Relaxed structures: I4/mmm In(101) on P63/mmc CuScO2(10-10)

4 cells of In(101) on 1 of CuScO2(10-10), with [010] along [1-210]; the film is strained by −1.3% and −2.9% in the plane and +3.5% along its normal. The learned potential PET-MAD placed the film on the substrate, for up to three pairs of terminations. DFT then relaxed up to 6 Å on each side of the interface, with the rest of the substrate held and the rest of the film rigid, and the same atoms of each slab alone.

The interface (14 Cu, 20 In, 28 O and 14 Sc atoms), relaxed in r2SCAN+rVV10:
76
Lattice="3.2121 0 0 0 11.3781 0 0 0 44.8" pbc="T T F"
O 1.606 1.024 6.55
Cu 1.605 2.839 6.591
O 1.598 4.655 6.559
Sc 3.211 0.205 7.424
Sc 3.204 5.48 7.426
O 1.606 6.707 8.28
O 1.609 10.358 8.281
Cu 1.608 8.532 8.421
O 0.001 1.018 9.285
Cu 3.212 2.844 9.289
O 3.21 4.671 9.288
Sc 1.604 5.744 10.159
Sc 1.607 11.324 10.158
O 3.211 6.718 11.095
Cu 0 8.534 11.064
O 0.001 10.351 11.094
O 1.606 1.02 11.997
Cu 1.606 2.845 11.997
O 1.606 4.669 11.997
Sc 0 0 12.924
Sc 0 5.689 12.924
O 1.606 6.709 13.851
Cu 1.606 8.534 13.851
O 1.606 10.358 13.851
O 0 1.02 14.778
Cu 0 2.845 14.778
O 0 4.669 14.778
Sc 1.606 0 15.706
Sc 1.606 5.689 15.706
O 0 6.709 16.633
Cu 0 8.534 16.633
O 0 10.358 16.633
O 1.606 1.02 17.56
Cu 1.606 2.845 17.56
O 1.606 4.669 17.56
Sc 0 0 18.487
Sc 0 5.689 18.487
O 1.606 6.709 19.415
Cu 1.606 8.534 19.415
O 1.606 10.358 19.415
O 3.209 1.02 20.332
Cu 3.209 2.84 20.337
O 3.207 4.66 20.323
Sc 1.602 0.021 21.26
Sc 1.6 5.651 21.258
O 3.204 6.691 22.186
Cu 3.206 8.515 22.191
O 3.207 10.34 22.166
O 1.598 0.99 23.107
Cu 1.605 2.818 23.112
O 1.594 4.644 23.085
Sc 3.197 5.724 24.008
Sc 3.203 11.267 24.005
O 1.59 6.634 24.893
O 1.596 10.323 24.855
Cu 1.592 8.48 24.962
In 2.978 2.805 26.178
In 1.611 11.355 27.141
In 1.528 5.588 27.2
In 3.208 8.483 27.56
In 2.072 2.684 29.172
In 0.892 0.033 30.311
In 1.639 8.288 30.335
In 0.645 5.185 30.374
In 0.454 1.341 33.046
In 2.06 4.185 33.046
In 0.454 7.03 33.046
In 2.06 9.874 33.046
In 2.063 0.364 35.793
In 0.457 3.208 35.793
In 2.063 6.053 35.793
In 0.457 8.897 35.793
In 2.068 2.24 38.559
In 0.462 5.085 38.559
In 2.068 7.929 38.559
In 0.462 10.774 38.559

The slab of P63/mmc CuScO2(10-10) alone (14 Cu, 28 O and 14 Sc atoms), relaxed in r2SCAN+rVV10:
56
Lattice="3.2121 0 0 0 11.3781 0 0 0 32" pbc="T T F"
O 1.606 1.024 6.843
Cu 1.605 2.839 6.883
O 1.598 4.655 6.851
Sc 3.211 0.205 7.717
Sc 3.204 5.48 7.718
O 1.606 6.707 8.572
O 1.609 10.358 8.574
Cu 1.608 8.532 8.714
O 0.001 1.018 9.578
Cu 3.212 2.844 9.582
O 3.21 4.671 9.581
Sc 1.604 5.744 10.452
Sc 1.607 11.324 10.451
O 3.211 6.718 11.387
Cu 0 8.534 11.357
O 0.001 10.351 11.387
O 1.606 1.02 12.289
Cu 1.606 2.845 12.289
O 1.606 4.669 12.289
Sc 0 0 13.216
Sc 0 5.689 13.216
O 1.606 6.709 14.144
Cu 1.606 8.534 14.144
O 1.606 10.358 14.144
O 0 1.02 15.071
Cu 0 2.845 15.071
O 0 4.669 15.071
Sc 1.606 0 15.998
Sc 1.606 5.689 15.998
O 0 6.709 16.926
Cu 0 8.534 16.926
O 0 10.358 16.926
O 1.606 1.02 17.853
Cu 1.606 2.845 17.853
O 1.606 4.669 17.853
Sc 0 0 18.78
Sc 0 5.689 18.78
O 1.606 6.709 19.707
Cu 1.606 8.534 19.707
O 1.606 10.358 19.707
O 0 1.031 20.615
Cu 0 2.844 20.643
O 0 4.656 20.614
Sc 1.606 0.06 21.55
Sc 1.606 5.626 21.549
O 0 6.708 22.419
Cu 0.001 8.531 22.424
O 0 10.355 22.418
Cu 1.607 2.841 23.286
O 1.607 1.02 23.43
O 1.606 4.663 23.427
Sc 0 5.897 24.281
Sc 0 11.163 24.281
Cu 1.606 8.529 25.081
O 1.606 6.714 25.151
O 1.607 10.343 25.15

The strained slab of I4/mmm In(101) alone (20 In atoms), relaxed in r2SCAN+rVV10:
20
Lattice="3.2121 0 0 0 11.3781 0 0 0 25.6" pbc="T T F"
In 1.946 0.309 7.061
In 0.342 3.154 7.06
In 1.954 5.998 7.062
In 0.342 8.843 7.059
In 1.95 2.054 9.945
In 0.35 4.898 9.947
In 1.957 7.743 9.945
In 0.348 10.587 9.947
In 0.346 1.223 12.792
In 1.952 4.068 12.792
In 0.346 6.912 12.792
In 1.952 9.757 12.792
In 1.956 0.246 15.539
In 0.349 3.091 15.539
In 1.956 5.935 15.539
In 0.349 8.78 15.539
In 1.96 2.123 18.304
In 0.354 4.967 18.304
In 1.96 7.812 18.304
In 0.354 10.656 18.304
